Relaxed surfaces of Ba2Nb2NO5 (P4/mmm)

Miller indices refer to the conventional cell with roughly a = 4.1 Å, c = 8.2 Å. A slab's termination, or an adsorbate's site, needn't be the most stable one. Unless it was free, the lattice is the bulk crystal's, which may come from another functional.

A (001) slab with BaO beyond the crystal's formula (Ba5N2Nb4O11), relaxed in PBEsol:
22
Lattice="4.0728 0 0 0 4.0728 0 0 0 32.1536" pbc="T T F"
O 0 0 7.925
Ba 2.036 2.036 8.013
O 2.036 0 9.897
O 0 2.036 9.897
Nb 0 0 9.981
N 0 0 11.975
Ba 2.036 2.036 12.014
Nb 0 0 13.986
O 2.036 0 14.054
O 0 2.036 14.054
O 0 0 16.077
Ba 2.036 2.036 16.077
O 2.036 0 18.1
O 0 2.036 18.1
Nb 0 0 18.168
Ba 2.036 2.036 20.14
N 0 0 20.179
Nb 0 0 22.173
O 2.036 0 22.257
O 0 2.036 22.257
Ba 2.036 2.036 24.14
O 0 0 24.228

A (001) slab with BaN beyond the crystal's formula (Ba5N3Nb4O10), relaxed in PBEsol:
22
Lattice="4.0728 0 0 0 4.0728 0 0 0 32.1536" pbc="T T F"
N 0 0 7.893
Ba 2.036 2.036 7.908
Nb 0 0 9.739
O 2.036 0 9.942
O 0 2.036 9.942
O 0 0 12.044
Ba 2.036 2.036 11.963
O 2.036 0 14.016
O 0 2.036 14.016
Nb 0 0 14.069
N 0 0 16.077
Ba 2.036 2.036 16.077
Nb 0 0 18.085
O 2.036 0 18.138
O 0 2.036 18.138
O 0 0 20.11
Ba 2.036 2.036 20.191
O 2.036 0 22.211
O 0 2.036 22.211
Nb 0 0 22.414
Ba 2.036 2.036 24.245
N 0 0 24.261

A (001) slab with O2 beyond the crystal's formula (Ba8N4Nb8O22), relaxed in PBEsol:
42
Lattice="4.0728 0 0 0 8.1456 0 0 0 32.1536" pbc="T T F"
Ba 2.036 2.036 7.907
O 0 0.353 8.013
O 0 3.72 8.013
Nb 0 4.118 9.804
Nb 0 8.1 9.804
O 2.036 0.042 9.942
O 2.036 4.031 9.942
O 0 6.109 9.926
O 0 2.036 10.08
Ba 2.036 2.036 11.924
Ba 2.036 6.109 11.923
N 0 4.093 12.03
N 0 8.126 12.03
Nb 0 4.075 13.916
Nb 0 8.144 13.916
O 0 2.036 14.064
O 2.036 4.079 14.067
O 0 6.109 14.081
O 2.036 8.139 14.067
O 0 0 16.077
Ba 2.036 2.036 16.076
O 0 4.073 16.077
Ba 2.036 6.109 16.078
O 2.036 0.006 18.087
O 0 2.036 18.072
O 2.036 4.066 18.087
O 0 6.109 18.09
Nb 0 0.002 18.237
Nb 0 4.071 18.237
N 0 0.02 20.124
N 0 4.053 20.124
Ba 2.036 2.036 20.231
Ba 2.036 6.109 20.23
O 0 6.109 22.074
O 0 2.036 22.228
O 2.036 4.115 22.212
O 2.036 8.104 22.212
Nb 0 0.045 22.35
Nb 0 4.027 22.35
O 0 4.426 24.14
O 0 7.793 24.14
Ba 2.036 6.109 24.247
